Relaxed crystal structures

K2Sr(O2)2 (P-4m2), relaxed in r2SCAN:
{"group": "P-4m2", "cell": {"a": 4.065, "c": 6.795}, "sites": [["Sr", "1a", 0, 0, 0], ["K", "2g", 0, 0.5, 0.6036], ["O", "4k", 0.1849, 0.5, 0.2213]]}

K2Sr(O2)2 (I-42d), relaxed in r2SCAN:
{"group": "I-42d", "cell": {"a": 6.853, "c": 10.813}, "sites": [["Sr", "4a", 0, 0, 0], ["K", "8d", 0.5205, 0.25, 0.125], ["O", "16e", 0.1616, 0.1807, 0.1781]]}

SrO2 (P63/mmc), relaxed in r2SCAN:
{"group": "P6_3/mmc", "cell": {"a": 4.158, "c": 6.653}, "sites": [["Sr", "2c", "1/3", "2/3", 0.25], ["O", "4f", "1/3", "2/3", 0.638]]}

SrLa2O3(O2) (P63/mmc), relaxed in r2SCAN:
{"group": "P6_3/mmc", "cell": {"a": 3.98, "c": 19.013}, "sites": [["Sr", "2c", "1/3", "2/3", 0.25], ["La", "4f", "1/3", "2/3", 0.5778], ["O", "2a", 0, 0, 0], ["O", "4f", "1/3", "2/3", 0.1095], ["O", "4f", "1/3", "2/3", 0.7109]]}

Na2Sr(O2)2 (I-42d), relaxed in r2SCAN:
{"group": "I-42d", "cell": {"a": 6.285, "c": 10.397}, "sites": [["Sr", "4a", 0, 0, 0], ["Na", "8d", 0.5484, 0.25, 0.125], ["O", "16e", 0.208, 0.166, 0.1763]]}
